Relaxed point defects in GdCo3B2 (P6/mmm)

Each is one defect in a periodic cell, named by the atoms that it adds and removes. Nearby atoms may have rearranged, and its site needn't be the most stable one. Unless it was free, the lattice is the bulk crystal's, which may come from another functional.

One interstitial C atom (B8CCo12Gd4, net moment 1.2 μB), relaxed in r2SCAN with the lattice free:
25
Lattice="-5.0589 -0.0092 -3.0418 0 0.0001 -6.0836 -0.0159 -8.7917 15.209" pbc="T T T"
Co -2.481 -0.021 -4.598
B -5.02 -2.903 -3.033
B -2.512 -1.462 -3.033
Gd -5.034 -0.056 -3.033
Gd -0.031 -0.038 -3.033
Co -5.037 -4.372 -1.553
Co -3.757 -2.197 -1.512
Co -1.228 -2.191 -1.524
Co -2.481 -0.021 -1.468
Gd -2.486 -4.328 0.009
B -5.016 -2.922 0.009
B -2.505 -1.485 0.009
Co -3.757 -2.197 1.529
Co -1.228 -2.191 1.541
Co -5.037 -4.372 1.57
Gd -2.437 -4.342 3.051
Co -3.77 -6.591 4.292
Co -1.241 -6.588 4.577
B -2.483 -7.361 6.092
C -3.773 -6.583 6.092
B -0.045 -5.815 6.092
Co -1.241 -6.588 7.608
Co -3.77 -6.591 7.893
B -2.44 -7.356 9.134
B -0.016 -5.814 9.134
